Relaxed crystal structures

HgIn2Te2 (P21/m), relaxed in r2SCAN:
{"group": "P2_1/m", "cell": {"a": 6.223, "b": 4.298, "c": 11.599, "beta": 93.28}, "sites": [["Hg", "2e", 0.1956, 0.25, 0.0387], ["In", "2e", 0.7416, 0.25, 0.3943], ["In", "2e", 0.7788, 0.25, 0.7872], ["Te", "2e", 0.2393, 0.25, 0.4042], ["Te", "2e", 0.2817, 0.25, 0.7839]]}

HgIn2Te2 (Ibam), relaxed in r2SCAN:
{"group": "Ibam", "cell": {"a": 7.139, "b": 13.856, "c": 6.935}, "sites": [["Hg", "4a", 0, 0, 0.25], ["In", "8j", 0.1794, 0.3563, 0], ["Te", "8j", 0.2307, 0.1233, 0]]}

Mg3N2 (Pn-3m), relaxed in r2SCAN:
{"group": "Pn-3m", "origin": 2, "cell": {"a": 5.005}, "sites": [["Mg", "6d", 0.25, 0.75, 0.75], ["N", "4b", 0, 0, 0]]}
